Relaxed structures from a DFT study of SF6 adsorbed on chlorinated rutile TiO2(110), with 2.6 terminal Cl and 2.6 bridging Cl per nm²

They can include metastable forms and reference structures, such as a clean host or a free molecule. Learned potentials proposed many of the starting structures, and made any amorphous part.

A slab (Cl6F6H12O75STi36), relaxed in r2SCAN+rVV10 with the first 54 atoms held:
136
Lattice="10.9719 0 0 3.3121 10.4601 0 0 0 32" pbc="T T F"
H 0.694 0.504 5
H 3.074 2.247 5
H 5.455 3.991 5
H 7.835 5.734 5
H 10.216 7.477 5
H 12.597 9.221 5
H 6.2 1.511 5.433
O 2.484 1.582 5.391
O 4.865 3.325 5.391
H 8.581 3.255 5.433
H 10.962 4.998 5.433
O 7.245 5.068 5.391
H 2.371 6.741 5.433
O 9.626 6.812 5.391
H 4.751 8.485 5.433
O 12.007 8.555 5.391
H 7.132 10.228 5.433
O 3.415 10.299 5.391
O 6.676 0.872 6.001
O 9.057 2.615 6.001
O 11.438 4.358 6.001
O 2.846 6.102 6.001
O 5.227 7.845 6.001
O 7.608 9.588 6.001
Ti 0 0 7.27
Ti 5.486 0 7.27
O 9.032 0.152 7.27
O 4.321 1.591 7.27
Ti 2.381 1.743 7.27
Ti 7.867 1.743 7.27
O 11.413 1.895 7.27
O 6.701 3.335 7.27
Ti 4.761 3.487 7.27
Ti 10.247 3.487 7.27
O 2.821 3.639 7.27
O 9.082 5.078 7.27
Ti 1.656 5.23 7.27
Ti 7.142 5.23 7.27
O 5.202 5.382 7.27
O 11.463 6.821 7.27
Ti 4.037 6.973 7.27
Ti 9.523 6.973 7.27
O 7.583 7.125 7.27
O 2.871 8.565 7.27
Ti 6.417 8.717 7.27
Ti 11.903 8.717 7.27
O 9.963 8.869 7.27
O 5.252 10.308 7.27
O 6.676 0.872 8.538
O 9.057 2.615 8.538
O 11.438 4.358 8.538
O 2.846 6.102 8.538
O 5.227 7.845 8.538
O 7.608 9.588 8.538
O 0.029 0.002 9.27
O 2.414 1.744 9.302
O 4.762 3.456 9.295
O 7.163 5.218 9.277
O 9.547 6.971 9.287
O 11.911 8.704 9.278
Ti 5.911 4.31 10.442
Ti 13.11 9.577 10.366
O 8.63 0.709 10.531
Ti 1.295 0.927 10.497
O 10.999 2.453 10.54
O 7.138 2.751 10.544
O 2.418 4.203 10.546
O 9.505 4.489 10.541
O 4.801 5.947 10.528
Ti 8.358 6.122 10.486
O 11.895 6.248 10.533
O 7.181 7.687 10.532
O 3.297 7.993 10.53
O 9.567 9.437 10.543
Ti 7.611 9.59 10.529
O 5.687 9.732 10.539
Ti 6.696 0.848 10.57
O 4.766 1.009 10.572
Ti 9.07 2.622 10.551
Ti 11.46 4.346 10.596
Ti 2.859 6.093 10.557
Ti 5.231 7.835 10.649
Ti 10.671 7.777 10.608
Ti 3.601 2.622 10.732
O 2.382 1.721 11.847
O 4.802 3.501 11.835
O 7.168 5.215 11.773
O 9.536 6.96 11.812
O 11.926 8.722 11.815
O 3.306 10.44 11.782
O 11.461 4.368 12.504
O 2.851 6.106 12.499
O 5.227 7.845 12.541
O 7.612 9.569 12.503
O 6.718 0.871 12.579
O 9.064 2.591 12.567
Ti 7.164 5.229 13.543
Ti 11.892 8.733 13.613
Ti 3.327 10.452 13.552
Ti 7.885 1.762 13.691
O 11.408 1.861 13.826
O 6.75 3.349 13.845
O 9.083 5.076 13.84
O 5.263 5.396 13.784
Ti 3.937 6.904 13.812
O 7.587 7.087 13.824
Ti 6.478 8.736 13.811
O 5.216 10.271 13.829
O 9.057 0.141 13.881
O 4.337 1.603 13.868
O 2.851 3.6 13.865
Ti 10.399 3.579 13.86
O 11.477 6.868 13.898
O 2.866 8.581 13.875
O 9.993 8.863 13.858
Ti 8.687 10.406 13.881
Ti 2.378 1.726 14.045
Ti 4.779 3.52 14.022
Ti 1.694 5.235 13.963
Ti 9.539 6.96 14.071
O 11.475 4.368 15.035
O 2.884 6.086 15.019
O 7.585 9.565 14.995
Cl 6.647 0.821 15.647
Cl 9.113 2.647 15.648
Cl 5.282 7.788 15.656
Cl 4.888 3.704 16.23
F 11.984 8.866 16.206
Cl 2.261 1.61 16.251
Cl 9.436 6.938 16.281
F 13.938 9.906 16.56
F 2.662 7.819 17.273
S 12.893 9.174 17.502
F 8.825 0.07 17.69
F 11.83 8.453 18.392
F 13.788 9.478 18.745

A slab (Cl6F6H12O75STi36), relaxed in r2SCAN+rVV10 with the first 54 atoms held:
136
Lattice="10.9719 0 0 3.3121 10.4601 0 0 0 32" pbc="T T F"
H 0.694 0.504 5
H 3.074 2.247 5
H 5.455 3.991 5
H 7.835 5.734 5
H 10.216 7.477 5
H 12.597 9.221 5
H 6.2 1.511 5.433
O 2.484 1.582 5.391
O 4.865 3.325 5.391
H 8.581 3.255 5.433
H 10.962 4.998 5.433
O 7.245 5.068 5.391
H 2.371 6.741 5.433
O 9.626 6.812 5.391
H 4.751 8.485 5.433
O 12.007 8.555 5.391
H 7.132 10.228 5.433
O 3.415 10.299 5.391
O 6.676 0.872 6.001
O 9.057 2.615 6.001
O 11.438 4.358 6.001
O 2.846 6.102 6.001
O 5.227 7.845 6.001
O 7.608 9.588 6.001
Ti 0 0 7.27
Ti 5.486 0 7.27
O 9.032 0.152 7.27
O 4.321 1.591 7.27
Ti 2.381 1.743 7.27
Ti 7.867 1.743 7.27
O 11.413 1.895 7.27
O 6.701 3.335 7.27
Ti 4.761 3.487 7.27
Ti 10.247 3.487 7.27
O 2.821 3.639 7.27
O 9.082 5.078 7.27
Ti 1.656 5.23 7.27
Ti 7.142 5.23 7.27
O 5.202 5.382 7.27
O 11.463 6.821 7.27
Ti 4.037 6.973 7.27
Ti 9.523 6.973 7.27
O 7.583 7.125 7.27
O 2.871 8.565 7.27
Ti 6.417 8.717 7.27
Ti 11.903 8.717 7.27
O 9.963 8.869 7.27
O 5.252 10.308 7.27
O 6.676 0.872 8.538
O 9.057 2.615 8.538
O 11.438 4.358 8.538
O 2.846 6.102 8.538
O 5.227 7.845 8.538
O 7.608 9.588 8.538
O 0.029 0.002 9.27
O 2.414 1.743 9.302
O 4.762 3.456 9.296
O 7.163 5.218 9.277
O 9.547 6.971 9.288
O 11.911 8.704 9.279
Ti 5.905 4.316 10.442
Ti 13.107 9.581 10.366
O 8.629 0.71 10.531
Ti 1.298 0.921 10.497
O 10.999 2.452 10.54
O 7.137 2.752 10.544
O 2.417 4.204 10.546
O 9.504 4.489 10.541
O 4.8 5.947 10.528
Ti 8.365 6.113 10.485
O 11.895 6.248 10.533
O 7.181 7.687 10.533
O 3.297 7.994 10.531
O 9.567 9.437 10.544
Ti 7.614 9.584 10.529
O 5.688 9.731 10.539
Ti 6.691 0.855 10.571
O 4.766 1.01 10.572
Ti 9.07 2.621 10.551
Ti 11.468 4.338 10.596
Ti 2.852 6.104 10.557
Ti 5.236 7.832 10.649
Ti 10.669 7.779 10.61
Ti 3.6 2.622 10.732
O 2.382 1.72 11.847
O 4.801 3.501 11.836
O 7.167 5.216 11.774
O 9.536 6.959 11.813
O 11.926 8.722 11.816
O 3.306 10.44 11.782
O 11.461 4.369 12.504
O 2.851 6.106 12.5
O 5.228 7.844 12.541
O 7.611 9.57 12.505
O 6.718 0.871 12.58
O 9.063 2.59 12.568
Ti 7.163 5.23 13.544
Ti 11.893 8.731 13.616
Ti 3.327 10.453 13.551
Ti 7.887 1.76 13.693
O 11.408 1.862 13.825
O 6.75 3.349 13.846
O 9.082 5.077 13.839
O 5.262 5.396 13.785
Ti 3.938 6.904 13.811
O 7.587 7.088 13.824
Ti 6.476 8.739 13.811
O 5.215 10.272 13.83
O 9.057 0.141 13.884
O 4.337 1.603 13.869
O 2.85 3.6 13.865
Ti 10.397 3.582 13.858
O 11.476 6.867 13.899
O 2.868 8.582 13.874
O 9.993 8.863 13.859
Ti 8.685 10.407 13.882
Ti 2.375 1.73 14.046
Ti 4.782 3.518 14.021
Ti 1.694 5.235 13.965
Ti 9.537 6.962 14.07
O 11.475 4.367 15.035
O 2.883 6.087 15.02
O 7.585 9.565 14.996
Cl 6.649 0.818 15.648
Cl 9.113 2.649 15.648
Cl 5.282 7.786 15.658
Cl 4.886 3.7 16.229
F 11.984 8.848 16.2
Cl 2.258 1.609 16.252
Cl 9.434 6.935 16.281
F 13.944 9.87 16.583
F 2.636 7.787 17.296
S 12.878 9.15 17.51
F 8.819 0.054 17.683
F 11.794 8.442 18.385
F 13.756 9.448 18.767

A slab (Cl6F6H12O75STi36), relaxed in r2SCAN+rVV10 with the first 54 atoms held:
136
Lattice="10.9719 0 0 3.3121 10.4601 0 0 0 32" pbc="T T F"
H 0.694 0.504 5
H 3.074 2.247 5
H 5.455 3.991 5
H 7.835 5.734 5
H 10.216 7.477 5
H 12.597 9.221 5
H 6.2 1.511 5.433
O 2.484 1.582 5.391
O 4.865 3.325 5.391
H 8.581 3.255 5.433
H 10.962 4.998 5.433
O 7.245 5.068 5.391
H 2.371 6.741 5.433
O 9.626 6.812 5.391
H 4.751 8.485 5.433
O 12.007 8.555 5.391
H 7.132 10.228 5.433
O 3.415 10.299 5.391
O 6.676 0.872 6.001
O 9.057 2.615 6.001
O 11.438 4.358 6.001
O 2.846 6.102 6.001
O 5.227 7.845 6.001
O 7.608 9.588 6.001
Ti 0 0 7.27
Ti 5.486 0 7.27
O 9.032 0.152 7.27
O 4.321 1.591 7.27
Ti 2.381 1.743 7.27
Ti 7.867 1.743 7.27
O 11.413 1.895 7.27
O 6.701 3.335 7.27
Ti 4.761 3.487 7.27
Ti 10.247 3.487 7.27
O 2.821 3.639 7.27
O 9.082 5.078 7.27
Ti 1.656 5.23 7.27
Ti 7.142 5.23 7.27
O 5.202 5.382 7.27
O 11.463 6.821 7.27
Ti 4.037 6.973 7.27
Ti 9.523 6.973 7.27
O 7.583 7.125 7.27
O 2.871 8.565 7.27
Ti 6.417 8.717 7.27
Ti 11.903 8.717 7.27
O 9.963 8.869 7.27
O 5.252 10.308 7.27
O 6.676 0.872 8.538
O 9.057 2.615 8.538
O 11.438 4.358 8.538
O 2.846 6.102 8.538
O 5.227 7.845 8.538
O 7.608 9.588 8.538
O 0.029 0.002 9.27
O 2.414 1.744 9.302
O 4.762 3.457 9.295
O 7.163 5.219 9.276
O 9.547 6.971 9.287
O 11.911 8.704 9.278
Ti 5.91 4.311 10.442
Ti 13.111 9.576 10.366
O 8.629 0.709 10.531
Ti 1.294 0.928 10.497
O 10.999 2.453 10.54
O 7.138 2.751 10.544
O 2.418 4.203 10.546
O 9.504 4.489 10.541
O 4.801 5.947 10.528
Ti 8.36 6.121 10.486
O 11.895 6.248 10.533
O 7.181 7.687 10.532
O 3.297 7.993 10.53
O 9.567 9.437 10.544
Ti 7.61 9.593 10.529
O 5.688 9.732 10.539
Ti 6.699 0.848 10.571
O 4.765 1.01 10.571
Ti 9.07 2.624 10.551
Ti 11.464 4.346 10.596
Ti 2.858 6.096 10.557
Ti 5.235 7.833 10.649
Ti 10.67 7.779 10.607
Ti 3.602 2.621 10.732
O 2.382 1.721 11.847
O 4.802 3.501 11.835
O 7.168 5.215 11.773
O 9.536 6.96 11.812
O 11.926 8.721 11.815
O 3.306 10.44 11.782
O 11.462 4.369 12.504
O 2.851 6.106 12.499
O 5.228 7.845 12.541
O 7.612 9.569 12.504
O 6.718 0.871 12.579
O 9.064 2.592 12.567
Ti 7.164 5.229 13.543
Ti 11.892 8.731 13.614
Ti 3.327 10.451 13.552
Ti 7.886 1.761 13.691
O 11.407 1.861 13.825
O 6.751 3.348 13.844
O 9.083 5.077 13.84
O 5.263 5.396 13.784
Ti 3.938 6.903 13.811
O 7.587 7.087 13.824
Ti 6.477 8.739 13.811
O 5.216 10.271 13.831
O 9.057 0.141 13.881
O 4.337 1.603 13.868
O 2.851 3.6 13.866
Ti 10.398 3.58 13.859
O 11.476 6.868 13.899
O 2.867 8.581 13.875
O 9.993 8.863 13.858
Ti 8.687 10.406 13.88
Ti 2.377 1.729 14.045
Ti 4.78 3.519 14.022
Ti 1.693 5.237 13.965
Ti 9.536 6.961 14.071
O 11.475 4.367 15.035
O 2.885 6.086 15.019
O 7.586 9.565 14.995
Cl 6.649 0.821 15.646
Cl 9.113 2.648 15.648
Cl 5.284 7.786 15.656
Cl 4.889 3.703 16.229
F 11.982 8.873 16.209
Cl 2.261 1.612 16.251
Cl 9.438 6.938 16.281
F 13.942 9.905 16.556
F 2.659 7.819 17.273
S 12.897 9.178 17.502
F 8.835 0.078 17.691
F 11.833 8.463 18.397
F 13.797 9.479 18.742

A slab (Cl6F6H12O75STi36), relaxed in r2SCAN+rVV10 with the first 54 atoms held:
136
Lattice="10.9719 0 0 3.3121 10.4601 0 0 0 32" pbc="T T F"
H 0.694 0.504 5
H 3.074 2.247 5
H 5.455 3.991 5
H 7.835 5.734 5
H 10.216 7.477 5
H 12.597 9.221 5
H 6.2 1.511 5.433
O 2.484 1.582 5.391
O 4.865 3.325 5.391
H 8.581 3.255 5.433
H 10.962 4.998 5.433
O 7.245 5.068 5.391
H 2.371 6.741 5.433
O 9.626 6.812 5.391
H 4.751 8.485 5.433
O 12.007 8.555 5.391
H 7.132 10.228 5.433
O 3.415 10.299 5.391
O 6.676 0.872 6.001
O 9.057 2.615 6.001
O 11.438 4.358 6.001
O 2.846 6.102 6.001
O 5.227 7.845 6.001
O 7.608 9.588 6.001
Ti 0 0 7.27
Ti 5.486 0 7.27
O 9.032 0.152 7.27
O 4.321 1.591 7.27
Ti 2.381 1.743 7.27
Ti 7.867 1.743 7.27
O 11.413 1.895 7.27
O 6.701 3.335 7.27
Ti 4.761 3.487 7.27
Ti 10.247 3.487 7.27
O 2.821 3.639 7.27
O 9.082 5.078 7.27
Ti 1.656 5.23 7.27
Ti 7.142 5.23 7.27
O 5.202 5.382 7.27
O 11.463 6.821 7.27
Ti 4.037 6.973 7.27
Ti 9.523 6.973 7.27
O 7.583 7.125 7.27
O 2.871 8.565 7.27
Ti 6.417 8.717 7.27
Ti 11.903 8.717 7.27
O 9.963 8.869 7.27
O 5.252 10.308 7.27
O 6.676 0.872 8.538
O 9.057 2.615 8.538
O 11.438 4.358 8.538
O 2.846 6.102 8.538
O 5.227 7.845 8.538
O 7.608 9.588 8.538
O 0.03 0.002 9.269
O 2.415 1.744 9.301
O 4.761 3.456 9.295
O 7.163 5.218 9.276
O 9.548 6.971 9.288
O 11.909 8.703 9.279
Ti 5.907 4.31 10.444
Ti 13.109 9.576 10.365
O 8.629 0.709 10.53
Ti 1.296 0.925 10.495
O 10.999 2.453 10.54
O 7.138 2.751 10.545
O 2.418 4.204 10.546
O 9.504 4.489 10.543
O 4.8 5.947 10.528
Ti 8.361 6.115 10.482
O 11.895 6.249 10.535
O 7.18 7.687 10.534
O 3.296 7.993 10.53
O 9.568 9.437 10.544
Ti 7.611 9.588 10.528
O 5.688 9.732 10.54
Ti 6.695 0.849 10.573
O 4.766 1.01 10.572
Ti 9.07 2.62 10.55
Ti 11.465 4.342 10.597
Ti 2.855 6.099 10.561
Ti 5.234 7.831 10.649
Ti 10.67 7.779 10.61
Ti 3.601 2.621 10.732
O 2.383 1.721 11.847
O 4.801 3.5 11.835
O 7.164 5.214 11.77
O 9.535 6.96 11.813
O 11.928 8.723 11.82
O 14.276 10.442 11.778
O 11.465 4.367 12.503
O 2.853 6.108 12.505
O 5.223 7.844 12.54
O 7.617 9.572 12.503
O 6.72 0.87 12.581
O 9.065 2.584 12.567
Ti 7.161 5.228 13.539
Ti 3.33 10.455 13.545
Ti 11.892 8.729 13.62
Ti 7.889 1.758 13.695
O 11.408 1.863 13.825
O 6.748 3.345 13.845
O 9.08 5.072 13.821
O 5.26 5.394 13.79
Ti 3.936 6.908 13.821
O 7.582 7.087 13.803
Ti 6.48 8.736 13.801
O 5.218 10.273 13.822
O 9.061 0.139 13.895
O 4.339 1.601 13.875
O 2.852 3.601 13.872
Ti 10.398 3.58 13.855
O 11.472 6.863 13.891
O 2.874 8.588 13.884
O 9.994 8.86 13.858
Ti 8.689 10.405 13.887
Ti 2.378 1.727 14.045
Ti 4.783 3.518 14.029
Ti 1.695 5.235 13.968
Ti 9.535 6.956 14.052
O 11.472 4.369 15.034
O 2.875 6.099 15.028
O 7.586 9.56 14.993
Cl 9.105 2.666 15.647
Cl 6.665 0.806 15.656
Cl 5.297 7.781 15.654
F 11.984 8.624 16.143
Cl 4.887 3.692 16.236
Cl 2.248 1.595 16.25
Cl 9.377 6.902 16.26
F 2.941 8.536 17.264
F 12.736 10.409 17.256
S 12.447 8.918 17.665
F 12.153 7.423 18.015
F 10.972 9.299 18.016
F 12.898 9.208 19.133
